Relaxed point defects in CdBeSe2 (Pna21)

Each is one defect in a periodic cell, named by the atoms that it adds and removes. Nearby atoms may have rearranged, and its site needn't be the most stable one. Unless it was free, the lattice is the bulk crystal's, which may come from another functional.

Ga in place of one Be atom (Be15Cd16GaSe32, charge +1), loosely relaxed in r2SCAN:
64
Lattice="-6.7872 -8.0318 6.525 6.7872 -8.0318 6.525 -6.7872 8.0318 6.525" pbc="T T T"
Cd -0.603 -0.984 3.268
Se -2.663 2.798 3.898
Se 0.349 -3.229 4.299
Se -3.037 -0.783 4.299
Cd -6.157 -7.119 6.488
Cd 0.618 -7.046 6.525
Cd -2.718 -5.084 6.506
Cd 3.908 -5.018 6.495
Ga -6.29 -2.994 6.525
Be 0.493 -3 6.531
Be -2.859 -0.973 6.524
Cd -6.132 1.069 6.509
Cd -2.798 3.04 6.532
Be -6.304 5.031 6.538
Se -4.004 -2.818 7.201
Se -0.727 -1.216 7.15
Se -3.761 -7.253 7.564
Se 3.03 -7.26 7.566
Se -7.219 -4.908 7.579
Se -0.329 -4.799 7.563
Se -3.743 0.78 7.56
Se -7.151 3.246 7.565
Cd 2.874 -11.053 9.747
Cd -0.658 -8.933 9.744
Cd -4.024 -11.063 9.774
Be -3.893 -7.019 9.805
Be 2.909 -7.019 9.8
Be -0.484 -5.019 9.8
Cd -0.608 -0.992 9.786
Be -3.879 1.012 9.799
Be -7.274 3.008 9.801
Be -7.294 -5.04 9.852
Cd -3.977 -3.04 9.881
Cd -7.404 -0.96 9.882
Se -6.048 -6.806 10.418
Se 0.75 -6.799 10.41
Se -2.64 -5.256 10.414
Se -6.033 1.238 10.414
Se -9.437 2.785 10.406
Se -2.658 2.803 10.403
Se 0.367 -11.233 10.671
Se -3.054 -8.826 10.815
Se -6.433 -3.229 10.808
Se 0.349 -3.227 10.824
Se -9.852 -0.784 10.82
Se -3.028 -0.776 10.82
Be -2.961 -9.027 13.043
Cd -6.182 -7.037 13.05
Cd -2.778 -5.007 13.045
Be -6.301 -3.003 13.06
Be -9.705 -1.015 13.059
Be -2.906 -1.009 13.055
Se -4.137 -10.818 13.679
Se -0.793 -9.133 13.729
Se -10.932 -2.791 13.673
Se -4.135 -2.796 13.652
Se -7.54 -1.218 13.653
Se -0.756 -1.234 13.684
Se -3.761 -7.233 14.077
Se -7.155 -4.801 14.07
Cd -4.016 -11.062 16.317
Be -3.892 -7.021 16.313
Be -7.304 -5.063 16.29
Se -6.049 -6.801 16.927

Ga in place of one Be atom (Be15Cd16GaSe32, charge -1), relaxed in r2SCAN:
64
Lattice="-6.7872 -8.0318 6.525 6.7872 -8.0318 6.525 -6.7872 8.0318 6.525" pbc="T T T"
Cd -0.625 -0.985 3.298
Se -2.694 2.799 3.915
Se 0.361 -3.233 4.298
Se -3.051 -0.783 4.308
Ga -5.379 -4.366 6.001
Cd 0.613 -7.052 6.498
Cd 3.947 -4.971 6.507
Be 0.506 -2.99 6.54
Cd -2.861 3.053 6.532
Be -6.304 5.015 6.534
Cd -6.217 -7.121 6.596
Cd -2.725 -4.986 6.551
Be -2.819 -0.934 6.566
Cd -6.248 0.866 6.573
Se -0.675 -1.176 7.131
Se -3.928 -2.652 7.305
Se -7.1 3.208 7.54
Se -3.736 -7.271 7.59
Se 3.017 -7.243 7.567
Se -0.299 -4.806 7.572
Se -3.764 0.825 7.556
Se -7.292 -4.905 7.65
Cd 2.775 -11.053 9.739
Cd -7.447 -0.981 9.672
Cd -4.001 -11.026 9.804
Cd -0.682 -8.897 9.75
Be -3.888 -7.019 9.813
Be 2.885 -7.019 9.812
Be -7.317 -5.061 9.847
Be -0.48 -5.019 9.813
Cd -0.626 -0.977 9.762
Be -3.892 1.036 9.792
Be -7.255 3.003 9.772
Cd -4.007 -3.009 9.876
Se -6.05 -6.813 10.433
Se -2.645 -5.238 10.435
Se -6.053 1.209 10.401
Se -9.399 2.821 10.396
Se -2.663 2.819 10.397
Se 0.74 -6.784 10.452
Se 0.291 -11.192 10.628
Se -6.467 -3.212 10.799
Se 0.351 -3.21 10.818
Se -9.841 -0.76 10.825
Se -3.029 -0.74 10.843
Se -3.069 -8.788 10.858
Be -6.323 -3.003 13.027
Be -2.87 -8.967 13.122
Cd -6.143 -7.013 13.053
Cd -2.746 -4.994 13.071
Be -9.699 -1.003 13.058
Be -2.924 -0.996 13.068
Se -0.788 -9.313 13.638
Se -4.149 -2.797 13.63
Se -7.543 -1.208 13.647
Se -4.142 -10.782 13.682
Se -10.945 -2.762 13.691
Se -0.78 -1.281 13.709
Se -7.193 -4.803 14.012
Se -3.765 -7.187 14.12
Be -7.29 -5 16.231
Cd -4.004 -11.037 16.306
Be -3.906 -6.981 16.358
Se -6.091 -6.81 16.939

Ga in place of one Be atom (Be15Cd16GaSe32, atomic moments summing to 0.7 μB), relaxed in r2SCAN:
64
Lattice="-6.7872 -8.0318 6.525 6.7872 -8.0318 6.525 -6.7872 8.0318 6.525" pbc="T T T"
Cd -0.6 -0.992 3.264
Se -2.678 2.776 3.913
Se 0.354 -3.237 4.304
Se -3.024 -0.808 4.307
Cd -6.162 -7.128 6.488
Cd 0.641 -7.068 6.529
Cd -2.669 -5.091 6.511
Cd 3.941 -5.034 6.495
Be 0.518 -3.01 6.539
Be -2.805 -1.013 6.547
Cd -6.148 1.047 6.519
Cd -2.846 3.013 6.531
Be -6.297 5.022 6.54
Ga -6.269 -2.98 6.554
Se -3.835 -2.847 7.239
Se -0.673 -1.213 7.155
Se -3.747 -7.26 7.555
Se 3.043 -7.286 7.574
Se -7.251 -5.019 7.617
Se -0.276 -4.821 7.568
Se -3.74 0.746 7.558
Se -7.133 3.248 7.569
Cd 2.852 -11.072 9.735
Cd -0.638 -8.974 9.719
Cd -4.012 -11.065 9.79
Be -3.878 -7.033 9.796
Be 2.913 -7.045 9.808
Be -7.306 -5.098 9.84
Be -0.466 -5.042 9.799
Cd -0.593 -0.994 9.786
Be -3.875 1.007 9.792
Be -7.261 2.996 9.802
Cd -3.946 -3.045 9.866
Cd -7.418 -0.96 9.875
Se -6.028 -6.835 10.419
Se 0.755 -6.827 10.415
Se -2.621 -5.275 10.418
Se -6.022 1.228 10.423
Se -9.422 2.773 10.406
Se -2.647 2.791 10.388
Se 0.365 -11.253 10.572
Se -3.038 -8.826 10.813
Se -6.427 -3.251 10.771
Se 0.357 -3.242 10.824
Se -9.871 -0.795 10.816
Se -3.013 -0.768 10.829
Cd -6.193 -7.035 13.034
Cd -2.759 -5.023 13.047
Be -6.307 -3.021 13.019
Be -9.706 -1.019 13.048
Be -2.972 -8.975 13.062
Be -2.896 -1.027 13.057
Se -4.134 -2.814 13.626
Se -7.541 -1.229 13.615
Se -4.114 -10.816 13.667
Se -10.933 -2.791 13.682
Se -0.748 -1.259 13.685
Se -0.876 -9.019 13.771
Se -7.194 -4.813 14.003
Se -3.81 -7.206 14.083
Be -7.296 -5.047 16.22
Cd -4.008 -11.081 16.299
Be -3.899 -7.02 16.315
Se -6.055 -6.795 16.917

Ga in place of one Be atom (Be15Cd16GaSe32, charge +1), relaxed in HSE06:
64
Lattice="-6.7872 -8.0318 6.525 6.7872 -8.0318 6.525 -6.7872 8.0318 6.525" pbc="T T T"
Cd -0.608 -0.984 3.268
Se -2.659 2.8 3.895
Se 0.344 -3.23 4.299
Se -3.041 -0.777 4.298
Cd -6.152 -7.125 6.488
Cd 0.623 -7.045 6.526
Cd -2.709 -5.086 6.505
Cd 3.913 -5.019 6.495
Ga -6.293 -2.992 6.526
Be 0.485 -2.997 6.53
Be -2.858 -0.97 6.522
Cd -6.126 1.073 6.51
Cd -2.792 3.04 6.531
Be -6.309 5.033 6.538
Se -0.731 -1.212 7.147
Se -3.987 -2.819 7.204
Se -3.753 -7.257 7.565
Se 3.037 -7.262 7.567
Se -7.222 -4.926 7.593
Se -0.324 -4.796 7.566
Se -3.734 0.783 7.56
Se -7.147 3.25 7.569
Cd 2.867 -11.053 9.743
Cd -0.663 -8.929 9.741
Cd -4.028 -11.061 9.775
Be -3.888 -7.013 9.804
Be 2.912 -7.014 9.799
Be -0.479 -5.021 9.801
Cd -0.613 -0.99 9.786
Be -3.877 1.015 9.797
Be -7.266 3.004 9.803
Be -7.29 -5.047 9.865
Cd -3.982 -3.04 9.886
Cd -7.41 -0.958 9.884
Se -6.042 -6.813 10.416
Se 0.755 -6.8 10.407
Se -2.634 -5.252 10.41
Se -6.028 1.232 10.412
Se -9.428 2.789 10.402
Se -2.654 2.803 10.397
Se 0.359 -11.238 10.654
Se -3.062 -8.819 10.817
Se -6.44 -3.232 10.818
Se 0.344 -3.228 10.826
Se -9.858 -0.78 10.824
Se -3.034 -0.768 10.825
Be -2.975 -9.03 13.045
Cd -6.176 -7.039 13.05
Cd -2.773 -5.008 13.045
Be -6.306 -2.998 13.065
Be -9.711 -1.02 13.059
Be -2.909 -1.014 13.057
Se -4.139 -2.8 13.647
Se -7.546 -1.213 13.648
Se -4.148 -10.824 13.675
Se -0.809 -9.112 13.729
Se -10.939 -2.796 13.667
Se -0.76 -1.233 13.68
Se -3.757 -7.234 14.082
Se -7.149 -4.801 14.068
Cd -4.02 -11.062 16.317
Be -3.886 -7.015 16.316
Be -7.301 -5.075 16.285
Se -6.043 -6.808 16.922

Ga in place of one Be atom (Be15Cd16GaSe32, atomic moments summing to 0.7 μB), relaxed in HSE06:
64
Lattice="-6.7872 -8.0318 6.525 6.7872 -8.0318 6.525 -6.7872 8.0318 6.525" pbc="T T T"
Cd -0.615 -0.986 3.264
Se -2.685 2.789 3.906
Se 0.342 -3.23 4.309
Se -3.037 -0.799 4.313
Cd -6.17 -7.11 6.496
Cd 0.642 -7.06 6.53
Cd -2.659 -5.087 6.512
Cd 3.94 -5.022 6.496
Be 0.508 -2.996 6.543
Cd -6.156 1.056 6.523
Cd -2.854 3.023 6.529
Be -6.311 5.036 6.543
Ga -6.257 -2.95 6.557
Be -2.803 -1.004 6.554
Se -0.676 -1.195 7.153
Se -3.811 -2.836 7.251
Se -3.751 -7.25 7.556
Se 3.045 -7.274 7.578
Se -7.255 -4.996 7.627
Se -0.27 -4.811 7.578
Se -3.745 0.754 7.564
Se -7.138 3.261 7.576
Cd 2.832 -11.062 9.735
Cd -0.658 -8.963 9.722
Cd -4.028 -11.053 9.792
Be -3.881 -7.019 9.797
Be 2.908 -7.036 9.812
Be -7.313 -5.084 9.844
Be -0.469 -5.036 9.807
Cd -0.608 -0.984 9.789
Be -3.879 1.018 9.796
Be -7.266 3.003 9.807
Cd -3.955 -3.037 9.881
Cd -7.441 -0.945 9.877
Se -6.035 -6.825 10.405
Se 0.751 -6.823 10.413
Se -2.624 -5.265 10.421
Se -6.027 1.233 10.42
Se -9.426 2.787 10.402
Se -2.658 2.806 10.385
Se 0.341 -11.253 10.564
Se -3.059 -8.811 10.819
Se -6.44 -3.236 10.78
Se 0.344 -3.233 10.829
Se -9.891 -0.78 10.826
Se -3.026 -0.756 10.836
Cd -6.199 -7.013 13.025
Be -6.321 -3.002 13.026
Be -2.994 -8.964 13.068
Cd -2.761 -5.012 13.054
Be -9.722 -1.014 13.053
Be -2.908 -1.019 13.062
Se -4.146 -2.806 13.625
Se -7.556 -1.211 13.615
Se -4.128 -10.811 13.665
Se -10.949 -2.786 13.679
Se -0.76 -1.242 13.679
Se -0.903 -8.999 13.771
Se -7.202 -4.796 14.009
Se -3.817 -7.192 14.09
Be -7.307 -5.048 16.221
Cd -4.023 -11.068 16.303
Be -3.908 -7.005 16.321
Se -6.061 -6.79 16.92

Ga in place of one Be atom (Be15Cd16GaSe32, charge -1), relaxed in HSE06:
64
Lattice="-6.7872 -8.0318 6.525 6.7872 -8.0318 6.525 -6.7872 8.0318 6.525" pbc="T T T"
Cd -0.629 -0.983 3.293
Se -2.692 2.803 3.912
Se 0.353 -3.234 4.301
Se -3.057 -0.779 4.31
Ga -5.382 -4.356 6.007
Cd 0.614 -7.05 6.502
Cd -2.724 -4.994 6.545
Cd 3.948 -4.974 6.508
Be 0.5 -2.989 6.542
Cd -2.852 3.056 6.532
Be -6.308 5.019 6.536
Cd -6.207 -7.13 6.592
Be -2.817 -0.929 6.567
Cd -6.243 0.873 6.571
Se -0.677 -1.175 7.129
Se -3.906 -2.65 7.304
Se -7.096 3.216 7.546
Se -3.733 -7.272 7.593
Se 3.019 -7.248 7.569
Se -0.302 -4.802 7.575
Se -3.758 0.827 7.561
Se -7.293 -4.929 7.663
Cd 2.775 -11.053 9.73
Cd -7.452 -0.978 9.677
Cd -4.008 -11.031 9.801
Cd -0.688 -8.895 9.75
Be -3.88 -7.021 9.815
Be 2.89 -7.016 9.811
Be -0.478 -5.022 9.814
Cd -0.628 -0.976 9.766
Be -3.887 1.043 9.795
Be -7.254 3 9.776
Be -7.314 -5.072 9.857
Cd -4.009 -3.008 9.88
Se -6.041 -6.821 10.43
Se 0.745 -6.789 10.443
Se -2.641 -5.235 10.428
Se -6.047 1.21 10.398
Se -9.396 2.825 10.395
Se -2.653 2.823 10.393
Se 0.287 -11.197 10.607
Se -6.472 -3.219 10.807
Se 0.344 -3.214 10.822
Se -9.847 -0.758 10.832
Se -3.034 -0.735 10.846
Se -3.075 -8.793 10.861
Be -6.325 -2.998 13.032
Be -2.884 -8.963 13.124
Cd -6.143 -7.015 13.053
Cd -2.742 -4.998 13.071
Be -9.704 -1.004 13.064
Be -2.925 -0.997 13.067
Se -0.806 -9.298 13.635
Se -4.15 -2.797 13.62
Se -7.549 -1.205 13.643
Se -4.149 -10.784 13.674
Se -10.949 -2.765 13.683
Se -0.783 -1.276 13.702
Se -7.185 -4.801 14.013
Se -3.769 -7.186 14.125
Be -7.283 -5.011 16.227
Cd -4.012 -11.036 16.307
Be -3.9 -6.977 16.36
Se -6.079 -6.81 16.941

Al in place of one Be atom (AlBe15Cd16Se32, charge +1), loosely relaxed in r2SCAN:
64
Lattice="-6.7872 -8.0318 6.525 6.7872 -8.0318 6.525 -6.7872 8.0318 6.525" pbc="T T T"
Cd -0.603 -0.986 3.268
Se -2.665 2.797 3.897
Se 0.351 -3.226 4.296
Se -3.037 -0.781 4.298
Cd -6.159 -7.121 6.488
Cd 0.617 -7.045 6.527
Cd -2.719 -5.079 6.509
Cd 3.912 -5.017 6.497
Al -6.288 -2.998 6.531
Be 0.494 -3.001 6.53
Be -2.855 -0.976 6.524
Cd -6.131 1.069 6.512
Cd -2.798 3.042 6.53
Be -6.306 5.031 6.536
Se -4.022 -2.813 7.195
Se -0.724 -1.216 7.15
Se -3.761 -7.253 7.562
Se 3.034 -7.258 7.561
Se -7.207 -4.898 7.576
Se -0.332 -4.799 7.562
Se -3.738 0.781 7.556
Se -7.154 3.246 7.566
Cd 2.867 -11.051 9.747
Cd -0.654 -8.938 9.744
Cd -4.023 -11.062 9.775
Be -3.893 -7.02 9.803
Be 2.908 -7.018 9.796
Be -7.296 -5.045 9.85
Be -0.482 -5.019 9.8
Cd -0.608 -0.992 9.785
Be -3.882 1.015 9.795
Be -7.272 3.009 9.802
Cd -3.978 -3.04 9.881
Cd -7.403 -0.96 9.879
Se -6.048 -6.81 10.416
Se 0.75 -6.801 10.412
Se -2.639 -5.258 10.412
Se -6.035 1.236 10.417
Se -9.437 2.786 10.406
Se -2.655 2.8 10.404
Se 0.364 -11.236 10.697
Se -3.052 -8.824 10.817
Se -6.436 -3.232 10.808
Se 0.351 -3.225 10.822
Se -9.85 -0.782 10.818
Se -3.028 -0.769 10.821
Be -2.958 -9.025 13.047
Cd -6.185 -7.037 13.048
Cd -2.781 -5.005 13.045
Be -6.304 -3.003 13.06
Be -9.704 -1.015 13.057
Be -2.905 -1.012 13.056
Se -4.136 -10.817 13.68
Se -0.782 -9.15 13.719
Se -10.935 -2.79 13.672
Se -4.139 -2.796 13.657
Se -7.539 -1.216 13.654
Se -0.755 -1.233 13.687
Se -3.764 -7.233 14.078
Se -7.156 -4.801 14.068
Cd -4.015 -11.061 16.317
Be -3.893 -7.019 16.314
Be -7.301 -5.06 16.287
Se -6.051 -6.802 16.927

Al in place of one Be atom (AlBe15Cd16Se32, charge -1), loosely relaxed in r2SCAN:
64
Lattice="-6.7872 -8.0318 6.525 6.7872 -8.0318 6.525 -6.7872 8.0318 6.525" pbc="T T T"
Cd -0.593 -1.002 3.236
Se -2.613 2.836 3.811
Se -3.009 -0.722 4.224
Se 0.318 -3.247 4.295
Cd -6.186 -7.075 6.542
Cd 0.65 -7.015 6.499
Be -2.838 -0.942 6.48
Cd -6.209 0.95 6.482
Cd -2.806 3.036 6.469
Be -6.3 5.014 6.526
Cd -2.828 -4.947 6.604
Be 0.407 -2.968 6.554
Se -4.013 -2.654 7.016
Se -0.754 -1.174 7.173
Se 3.1 -7.135 7.47
Se -3.791 0.803 7.47
Se -7.152 3.213 7.544
Se -3.69 -7.297 7.563
Se -0.359 -4.811 7.56
Se -6.221 -4.896 7.975
Cd -4.03 -3.065 9.593
Be 2.938 -6.975 9.714
Be -3.924 0.974 9.711
Cd -4.036 -11.074 9.795
Cd -0.637 -9.019 9.783
Be -3.878 -7.057 9.802
Be -0.506 -5.047 9.791
Cd -0.652 -1.006 9.812
Be -7.308 2.985 9.792
Cd 2.826 -11.05 9.864
Be -7.178 -5.098 9.919
Cd -7.419 -1.046 9.863
Se -2.747 2.744 10.259
Se 0.756 -6.823 10.375
Se -2.665 -5.248 10.407
Se -6.08 1.192 10.375
Se -6.011 -6.913 10.545
Se -9.45 2.779 10.459
Se 0.315 -11.316 10.73
Se -3.041 -8.844 10.846
Se 0.347 -3.251 10.818
Se -9.859 -0.789 10.833
Se -3.093 -0.82 10.78
Se -6.381 -3.229 10.901
Cd -2.671 -12.878 12.968
Al -0.539 -11.506 13.007
Cd -2.798 -4.925 13.025
Be -2.926 -0.966 13.026
Be -3.035 -8.989 13.114
Cd -6.165 -7.055 13.147
Be -6.269 -2.977 13.101
Be -9.669 -1.03 13.069
Se -4.296 -10.729 13.691
Se -0.888 -9.221 13.736
Se -10.93 -2.797 13.669
Se -4.126 -2.742 13.738
Se -7.499 -1.202 13.675
Se -0.757 -1.235 13.651
Se -7.17 -4.793 14.036
Se -3.749 -7.145 14.121
Be -7.375 -5.054 16.239
Cd -4.031 -11.044 16.27
Be -3.916 -7.002 16.357
Se -6.097 -6.811 16.95

Al in place of one Be atom (AlBe15Cd16Se32, charge +1), relaxed in HSE06:
64
Lattice="-6.7872 -8.0318 6.525 6.7872 -8.0318 6.525 -6.7872 8.0318 6.525" pbc="T T T"
Cd -0.609 -0.985 3.268
Se -2.659 2.8 3.895
Se 0.346 -3.231 4.298
Se -3.041 -0.777 4.298
Cd -6.153 -7.125 6.487
Cd 0.622 -7.045 6.527
Cd -2.713 -5.081 6.508
Cd 3.92 -5.016 6.496
Al -6.293 -2.994 6.532
Be 0.485 -2.997 6.53
Be -2.857 -0.972 6.522
Cd -6.125 1.07 6.511
Cd -2.793 3.042 6.53
Be -6.31 5.033 6.537
Se -0.729 -1.212 7.147
Se -4.005 -2.813 7.2
Se -3.754 -7.255 7.564
Se 3.039 -7.26 7.565
Se -7.208 -4.915 7.589
Se -0.326 -4.796 7.565
Se -3.732 0.783 7.56
Se -7.147 3.248 7.568
Cd 2.86 -11.051 9.747
Cd -0.659 -8.935 9.745
Cd -4.026 -11.061 9.775
Be -3.887 -7.014 9.804
Be 2.912 -7.013 9.798
Be -0.479 -5.022 9.801
Cd -0.614 -0.99 9.785
Be -3.876 1.016 9.796
Be -7.267 3.004 9.803
Be -7.291 -5.05 9.861
Cd -3.985 -3.04 9.884
Cd -7.407 -0.959 9.88
Se -6.041 -6.814 10.415
Se 0.755 -6.802 10.408
Se -2.635 -5.25 10.408
Se -6.029 1.232 10.412
Se -9.43 2.791 10.403
Se -2.652 2.803 10.397
Se 0.355 -11.242 10.678
Se -3.06 -8.819 10.818
Se -6.441 -3.234 10.818
Se 0.345 -3.229 10.825
Se -9.855 -0.779 10.823
Se -3.035 -0.769 10.823
Be -2.972 -9.027 13.047
Cd -6.177 -7.039 13.048
Cd -2.775 -5.007 13.045
Be -6.307 -2.999 13.065
Be -9.71 -1.019 13.059
Be -2.909 -1.014 13.056
Se -4.142 -2.799 13.65
Se -4.147 -10.822 13.674
Se -0.799 -9.128 13.721
Se -10.94 -2.794 13.667
Se -7.545 -1.214 13.65
Se -0.76 -1.232 13.68
Se -3.76 -7.234 14.082
Se -7.15 -4.801 14.067
Cd -4.019 -11.061 16.317
Be -3.886 -7.014 16.315
Be -7.3 -5.072 16.283
Se -6.044 -6.809 16.921

Al in place of one Be atom (AlBe15Cd16Se32, charge -1), relaxed in HSE06:
64
Lattice="-6.7872 -8.0318 6.525 6.7872 -8.0318 6.525 -6.7872 8.0318 6.525" pbc="T T T"
Cd -0.599 -0.999 3.24
Se -2.607 2.836 3.813
Se -3.016 -0.726 4.237
Se 0.313 -3.25 4.298
Cd 4.074 -4.856 6.43
Cd -6.172 -7.082 6.541
Cd 0.652 -7.014 6.502
Be -2.846 -0.962 6.491
Cd -6.199 0.955 6.482
Cd -2.799 3.036 6.473
Be -6.306 5.019 6.526
Cd -2.818 -4.945 6.602
Be 0.404 -2.958 6.555
Se -4.027 -2.671 7.02
Se -0.758 -1.163 7.164
Se 3.1 -7.147 7.481
Se -3.78 0.793 7.474
Se -7.146 3.219 7.546
Se -3.685 -7.293 7.565
Se -0.349 -4.804 7.563
Se -6.193 -4.899 7.983
Cd -4.022 -3.064 9.602
Be 2.945 -6.977 9.723
Be -3.92 0.979 9.711
Cd -4.04 -11.078 9.794
Cd -0.644 -9.015 9.78
Be -3.872 -7.05 9.802
Be -0.5 -5.05 9.791
Cd -0.655 -1.007 9.807
Be -7.305 2.983 9.792
Cd 2.824 -11.049 9.864
Be -7.171 -5.098 9.917
Cd -7.426 -1.043 9.867
Se -2.738 2.744 10.249
Se 0.762 -6.825 10.372
Se -2.655 -5.248 10.407
Se -6.073 1.193 10.373
Se -6.003 -6.907 10.53
Se -9.446 2.784 10.455
Se 0.311 -11.318 10.719
Se -3.051 -8.839 10.846
Se 0.34 -3.255 10.821
Se -9.866 -0.784 10.839
Se -3.096 -0.811 10.784
Se -6.379 -3.234 10.9
Al -0.561 -11.509 13.006
Cd -2.793 -4.925 13.029
Be -2.93 -0.97 13.028
Be -3.045 -8.988 13.112
Cd -6.156 -7.051 13.137
Be -6.272 -2.976 13.099
Be -9.676 -1.032 13.073
Se -4.302 -10.727 13.69
Se -0.903 -9.204 13.734
Se -10.937 -2.799 13.665
Se -4.132 -2.745 13.731
Se -7.505 -1.202 13.668
Se -0.763 -1.232 13.65
Se -7.162 -4.792 14.038
Se -3.745 -7.147 14.123
Be -7.367 -5.062 16.238
Cd -4.035 -11.045 16.277
Be -3.909 -6.998 16.357
Se -6.089 -6.816 16.944

Al in place of one Be atom (AlBe15Cd16Se32, atomic moments summing to 0.5 μB), loosely relaxed in HSE06:
64
Lattice="-6.7872 -8.0318 6.525 6.7872 -8.0318 6.525 -6.7872 8.0318 6.525" pbc="T T T"
Cd -0.609 -0.982 3.271
Se -2.652 2.8 3.886
Se 0.352 -3.229 4.304
Se -3.046 -0.782 4.313
Cd -6.151 -7.129 6.484
Cd 0.625 -7.054 6.536
Cd -2.721 -5.076 6.51
Cd 3.913 -5.019 6.494
Al -6.297 -2.996 6.526
Be 0.484 -3.005 6.532
Be -2.86 -0.972 6.534
Cd -6.127 1.067 6.514
Cd -2.815 3.038 6.523
Be -6.318 5.028 6.539
Se -0.731 -1.221 7.138
Se -4.013 -2.808 7.19
Se -3.744 -7.256 7.581
Se 3.049 -7.259 7.581
Se -7.214 -4.912 7.582
Se -0.325 -4.8 7.566
Se -3.724 0.78 7.58
Se -7.153 3.251 7.574
Cd 2.866 -11.056 9.741
Cd -0.66 -8.927 9.734
Cd -4.021 -11.061 9.772
Be -3.883 -7.022 9.813
Be 2.917 -7.017 9.807
Be -7.283 -5.043 9.845
Be -0.47 -5.014 9.799
Cd -0.611 -0.984 9.785
Be -3.871 1.013 9.809
Be -7.26 3.012 9.802
Cd -3.967 -3.04 9.878
Cd -7.417 -0.951 9.885
Se -6.038 -6.807 10.409
Se 0.764 -6.79 10.4
Se -2.625 -5.258 10.407
Se -6.022 1.241 10.412
Se -9.422 2.787 10.398
Se -2.645 2.805 10.391
Se 0.359 -11.242 10.679
Se -3.072 -8.826 10.834
Se -6.433 -3.233 10.808
Se 0.349 -3.225 10.83
Se -9.876 -0.784 10.834
Se -3.036 -0.768 10.843
Cd -2.777 -5.003 13.045
Be -2.971 -9.019 13.057
Cd -6.174 -7.047 13.052
Be -6.318 -3.011 13.051
Be -9.717 -1.014 13.063
Be -2.913 -1.01 13.069
Se -4.152 -2.799 13.639
Se -7.554 -1.225 13.625
Se -4.147 -10.82 13.669
Se -0.806 -9.138 13.716
Se -10.949 -2.79 13.663
Se -0.768 -1.243 13.681
Se -3.749 -7.227 14.092
Se -7.168 -4.806 14.054
Cd -4.018 -11.066 16.313
Be -3.883 -7.016 16.318
Be -7.293 -5.058 16.268
Se -6.04 -6.794 16.905

In in place of one Cd atom (Be16Cd15InSe32, charge +1), loosely relaxed in r2SCAN:
64
Lattice="-6.7872 -8.0318 6.525 6.7872 -8.0318 6.525 -6.7872 8.0318 6.525" pbc="T T T"
Cd -0.613 -0.995 3.315
Se -2.645 2.79 3.88
Se 0.362 -3.238 4.292
Se -3.045 -0.79 4.29
Cd 0.607 -7.05 6.51
In -6.164 -7.038 6.533
Cd -2.754 -4.954 6.505
Cd 3.944 -5 6.501
Be -6.28 -3.005 6.506
Be 0.491 -3.009 6.534
Be -2.91 -1.008 6.532
Cd -6.183 0.987 6.529
Cd -2.763 3.02 6.523
Be -6.26 5.021 6.519
Se -0.743 -1.222 7.141
Se -4.142 -2.793 7.156
Se -3.794 -7.23 7.52
Se -7.143 -4.855 7.525
Se -3.751 0.79 7.548
Se -7.145 3.254 7.548
Se 3.035 -7.24 7.554
Se -0.35 -4.809 7.557
Cd -4.002 -11.051 9.785
Cd 2.788 -11.061 9.769
Cd -0.606 -9.009 9.788
Be -3.894 -7.014 9.816
Be 2.904 -7.021 9.799
Be -7.277 -5.047 9.817
Be -0.488 -5.036 9.8
Cd -4.007 -3.03 9.797
Cd -7.383 -0.988 9.782
Cd -0.633 -1.027 9.767
Be -3.885 1.015 9.784
Be -7.273 3.004 9.788
Se -6.045 -6.816 10.411
Se 0.745 -6.809 10.416
Se -2.654 -5.241 10.401
Se -6.042 1.224 10.402
Se -9.435 2.797 10.408
Se -2.654 2.799 10.404
Se 0.364 -11.261 10.808
Se -3.038 -8.809 10.811
Se -6.436 -3.24 10.813
Se 0.363 -3.233 10.816
Se -9.816 -0.796 10.809
Se -3.036 -0.777 10.813
Cd -2.786 -5.007 13.043
Be -9.686 -1.031 13.034
Be -2.916 -0.983 13.042
Be -2.903 -9.04 13.059
Cd -6.173 -7.047 13.06
Be -6.292 -3.002 13.061
Se -4.137 -10.818 13.674
Se -0.743 -9.28 13.67
Se -10.909 -2.795 13.67
Se -4.118 -2.781 13.661
Se -7.539 -1.219 13.674
Se -0.703 -1.168 13.673
Se -3.751 -7.244 14.097
Se -7.126 -4.805 14.098
Cd -3.999 -11.069 16.306
Be -3.85 -7.026 16.337
Be -7.294 -5.008 16.334
Se -6.05 -6.825 16.994

In in place of one Cd atom (Be16Cd15InSe32, charge -1), relaxed in r2SCAN:
64
Lattice="-6.7872 -8.0318 6.525 6.7872 -8.0318 6.525 -6.7872 8.0318 6.525" pbc="T T T"
Cd -0.623 -1.002 3.232
Se -2.656 2.794 3.882
Se 0.361 -3.225 4.304
Se -3.043 -0.774 4.292
Cd -2.778 -4.968 6.513
Cd 4.007 -5.025 6.504
Be -6.337 -2.991 6.534
Be 0.521 -2.971 6.543
Be -2.896 -1.002 6.529
Cd -6.168 0.968 6.497
Cd -2.854 3.065 6.517
Cd 0.567 -7.048 6.577
Be -6.352 5.014 6.554
In -5.846 -7.17 6.682
Se -4.149 -2.782 7.131
Se -0.738 -1.208 7.142
Se 3.025 -7.259 7.549
Se -7.199 -4.727 7.546
Se -0.315 -4.744 7.556
Se -3.751 0.788 7.556
Se -7.092 3.18 7.576
Se -3.025 -7.221 7.802
Cd -0.646 -8.989 9.714
Be -7.282 -5.013 9.741
Cd -4.006 -11.052 9.793
Cd 2.752 -11.044 9.795
Be -3.78 -7.004 9.846
Be 2.893 -7.013 9.786
Be -0.485 -4.994 9.792
Cd -3.993 -3.026 9.767
Cd -7.412 -0.986 9.808
Cd -0.598 -0.956 9.8
Be -3.9 1.009 9.801
Be -7.271 2.999 9.817
Se -6.01 -6.826 10.322
Se 0.731 -6.798 10.389
Se -6.056 1.215 10.448
Se -9.449 2.811 10.401
Se -2.661 2.795 10.386
Se -2.624 -5.181 10.492
Se 0.321 -11.24 10.797
Se -6.419 -3.249 10.776
Se 0.37 -3.21 10.826
Se -3.047 -0.79 10.813
Se -9.834 -0.747 10.845
Se -3.026 -8.84 10.875
Cd -6.16 -7.051 12.994
Be -6.282 -3.105 13.001
Be -2.884 -9.051 13.086
Cd -2.739 -4.979 13.112
Be -2.973 -1.073 13.064
Be -9.609 -1.003 13.092
Se -7.433 -1.338 13.613
Se -4.114 -10.822 13.696
Se -0.73 -9.229 13.692
Se -4.185 -2.849 13.679
Se -10.954 -2.729 13.692
Se -0.902 -1.389 13.709
Se -7.196 -4.841 14.013
Se -3.739 -7.243 14.06
Cd -3.988 -11.037 16.33
Be -3.924 -6.998 16.289
Be -7.279 -5.025 16.262
Se -6.067 -6.777 16.814
